Relaxed surfaces of OsAlGa (Fdd2)

Miller indices refer to the conventional cell with roughly a = 4.7 Å, b = 8.8 Å, c = 8.1 Å. A slab's termination, or an adsorbate's site, needn't be the most stable one. Unless it was free, the lattice is the bulk crystal's, which may come from another functional.

A (010) slab (8 Al, 8 Ga and 8 Os atoms), relaxed in r2SCAN:
24
Lattice="4.6869 0 0 -2.3435 4.0558 0 0 0 29.7569" pbc="T T F"
Ga -0.032 2.705 7.035
Al 2.379 1.387 7.132
Os 4.68 0.007 7.264
Ga 1.189 0.685 9.374
Os -1.159 2.02 9.405
Al 1.151 3.392 9.357
Al 0 1.373 11.583
Ga 2.341 2.703 11.573
Os 0.001 4.039 11.59
Ga 3.514 0.675 13.781
Os 1.172 2.013 13.781
Al -1.175 3.402 13.777
Al 2.341 1.374 15.98
Ga -0.002 2.703 15.976
Os 2.344 4.041 15.976
Ga 1.169 0.675 18.184
Os 3.516 2.011 18.167
Al 1.171 3.4 18.174
Al -0.02 1.365 20.399
Ga 2.361 2.713 20.383
Os 0.013 4.048 20.351
Os 1.165 2.035 22.493
Al -1.136 3.415 22.625
Ga 3.483 0.677 22.722

A (111) slab (8 Al, 8 Ga and 8 Os atoms), relaxed in r2SCAN with the first 10 atoms held:
24
Lattice="4.6841 0 0 -1.1724 4.8394 0 0 0 28.799" pbc="T T F"
Ga 3.521 0.302 11.795
Os 2.337 2.577 12.109
Os -0.005 4.572 13.03
Al 0.029 2.018 13.319
Al 2.371 4.012 14.241
Ga 2.351 1.446 14.558
Ga 0.009 3.44 15.48
Os -0.002 0.876 15.793
Os 2.34 2.87 16.714
Al 2.374 0.316 17.004
Ga 2.414 4.563 7.334
Ga 0.978 1.972 7.994
Os 0.052 4.318 8.421
Os 3.528 1.39 9.404
Al 2.348 3.633 9.68
Al 1.201 0.893 10.527
Ga 0.001 3.149 10.87
Al 0.032 2.306 17.934
Ga 3.523 4.565 18.258
Ga 2.352 1.831 19.128
Os 1.16 4.064 19.421
Os -0.03 1.154 20.378
Al 3.707 3.487 20.766
Al 2.322 0.857 21.422

A (113) slab (10 Al, 10 Ga and 10 Os atoms), relaxed in r2SCAN with the first 12 atoms held:
30
Lattice="4.9793 0 0 -1.6706 7.4113 0 0 0 24.0296" pbc="T T F"
Al 1.387 0.845 10.019
Ga 3.593 5.799 10.039
Os 2.49 3.336 10.05
Al 3.876 1.954 11.716
Os 0 4.445 11.748
Ga 1.103 6.908 11.736
Ga 1.387 2.337 12.302
Al 2.49 4.795 12.282
Os -1.387 7.286 12.313
Os 2.774 0.984 14.011
Ga 3.876 3.447 13.999
Al 0 5.904 13.979
Ga 2.116 6.418 7.146
Al 0.102 1.523 7.293
Os 1.088 3.963 7.412
Al 3.6 4.359 7.621
Ga 2.509 1.847 7.722
Os -0.329 6.755 7.844
Os 3.867 0.519 9.47
Ga -0.027 2.996 9.494
Al 1.119 5.426 9.482
Ga 2.466 6.293 14.522
Al 0.335 1.284 14.574
Os 1.391 3.807 14.566
Al 2.696 2.389 16.216
Os -1.055 4.984 16.19
Os 4.191 0.358 16.613
Ga 0 7.329 16.608
Ga 0.088 2.806 16.831
Al 1.467 5.254 16.751

A (110) slab (10 Al, 10 Ga and 10 Os atoms), relaxed in r2SCAN:
30
Lattice="4.9793 0 0 0 8.1116 0 0 0 22.6508" pbc="T T F"
Ga 2.115 5.558 6.988
Al 4.584 0.62 7.073
Ga 4.705 3.58 7.064
Al 2.165 2.455 7.196
Os 4.619 6.136 7.334
Os 2.097 8.057 7.358
Ga 1.028 1.314 9.242
Os 1.082 4.026 9.242
Al 3.54 4.72 9.179
Os 3.561 2.065 9.274
Al 1.087 6.696 9.3
Ga 3.577 7.447 9.304
Os 0 0.003 11.325
Al 2.49 0.706 11.325
Al 0 2.659 11.325
Ga 2.49 3.408 11.325
Ga 0 5.336 11.325
Os 2.49 6.076 11.325
Ga 1.403 7.447 13.347
Ga 3.951 1.314 13.409
Os 1.419 2.065 13.376
Os 3.897 4.026 13.409
Al 3.892 6.696 13.35
Al 1.439 4.72 13.472
Os 0.361 6.136 15.317
Os 2.882 8.057 15.293
Al 2.815 2.455 15.454
Al 0.395 0.62 15.578
Ga 0.274 3.58 15.587
Ga 2.865 5.558 15.663
